Relaxed surfaces of In2Mo3Nb3O12 (Pmm2)

Miller indices refer to the conventional cell with roughly a = 6.9 Å, b = 8.6 Å, c = 5.0 Å. A slab's termination, or an adsorbate's site, needn't be the most stable one. Unless it was free, the lattice is the bulk crystal's, which may come from another functional.

A (100) slab (8 In, 12 Mo, 12 Nb and 48 O atoms), relaxed in r2SCAN:
80
Lattice="9.9675 0 0 4.9837 8.6251 0 0 0 28.6503" pbc="T T F"
In 9.965 0.009 7.763
In 7.467 4.333 7.759
O 6.69 0.005 9.631
O 4.133 1.433 9.633
O 9.141 1.417 9.629
O 1.67 2.852 9.644
O 6.688 2.918 9.599
O 4.15 4.31 9.649
O 9.083 4.314 9.606
O 6.67 5.73 9.62
O 11.656 5.745 9.623
O 9.108 7.175 9.637
O 14.131 7.222 9.622
O 6.61 8.62 9.617
Nb 5.814 1.437 10.815
Mo 3.325 2.866 10.841
Nb 10.804 4.312 10.819
Mo 3.323 5.745 10.835
Nb 10.806 7.184 10.818
Mo 8.309 8.622 10.831
Mo 8.299 0.002 10.876
Nb 0.837 1.445 10.89
Mo 8.31 2.875 10.863
Nb 5.799 4.311 10.88
Mo 8.312 5.76 10.869
Nb 5.814 7.181 10.885
O 6.634 0.002 12.077
O 4.149 1.422 12.065
O 9.119 1.441 12.091
O 1.692 2.903 12.092
O 6.661 2.867 12.072
O 4.112 4.307 12.086
O 9.133 4.317 12.065
O 6.67 5.74 12.098
O 11.651 5.738 12.067
O 9.14 7.206 12.073
O 14.097 7.178 12.08
O 6.674 8.621 12.088
In 4.937 0.002 14.203
In 2.51 4.319 14.217
In 9.92 0.002 14.447
In 7.494 4.319 14.433
O 1.65 0.002 16.573
O 4.136 1.441 16.559
O 9.133 1.422 16.586
O 1.677 2.867 16.578
O 6.676 2.903 16.559
O 4.15 4.317 16.585
O 9.096 4.307 16.564
O 6.667 5.738 16.584
O 11.654 5.74 16.553
O 9.113 7.178 16.57
O 14.124 7.206 16.578
O 11.658 8.621 16.562
Mo 3.315 0.002 17.774
Nb 0.831 1.437 17.835
Nb 5.821 1.445 17.76
Mo 3.327 2.875 17.787
Mo 8.309 2.866 17.809
Nb 5.821 4.312 17.831
Nb 10.782 4.311 17.77
Mo 8.307 5.745 17.815
Mo 3.328 5.76 17.782
Nb 5.822 7.184 17.833
Nb 10.798 7.181 17.765
Mo 13.292 8.622 17.819
O 1.706 0.005 19.019
O 4.157 1.417 19.021
O 9.116 1.433 19.018
O 6.654 2.852 19.006
O 4.099 4.314 19.045
O 9.134 4.31 19.002
O 6.673 5.745 19.028
O 11.654 5.73 19.03
O 9.148 7.222 19.028
O 14.092 7.175 19.013
O 11.594 8.62 19.033
O 1.704 2.918 19.052
In 4.981 0.009 20.887
In 12.451 4.333 20.891

A (100) slab (4 In, 6 Mo, 6 Nb and 24 O atoms), relaxed in r2SCAN with the first 14 atoms held:
40
Lattice="4.9837 0 0 0 8.6251 0 0 0 26.4143" pbc="T T F"
In 0.05 0 12.089
In 2.467 4.313 12.089
O 3.311 0 14.326
O 0.841 1.433 14.332
O 3.299 2.884 14.325
O 0.854 4.313 14.331
O 3.299 5.741 14.325
O 0.841 7.193 14.332
Mo 1.661 0 15.557
Nb 4.15 1.44 15.557
Mo 1.659 2.873 15.557
Nb 4.157 4.313 15.557
Mo 1.659 5.752 15.557
Nb 4.15 7.185 15.557
O 3.311 0 7.532
O 0.865 1.435 7.54
O 3.309 2.874 7.528
O 0.866 4.313 7.535
O 3.309 5.751 7.528
O 0.865 7.191 7.54
Mo 1.679 0 8.727
Nb 4.154 1.441 8.704
Mo 1.673 2.873 8.724
Nb 4.16 4.313 8.7
Mo 1.673 5.752 8.724
Nb 4.154 7.184 8.704
O 0.864 4.313 9.95
O 3.334 0 9.955
O 0.849 1.429 9.953
O 3.313 2.888 9.953
O 3.313 5.738 9.953
O 0.849 7.196 9.953
O 3.334 0 16.838
O 0.829 1.414 16.821
O 3.287 2.901 16.838
O 0.871 4.313 16.82
O 3.287 5.724 16.838
O 0.829 7.211 16.821
In 4.973 0 18.615
In 2.494 4.313 18.616
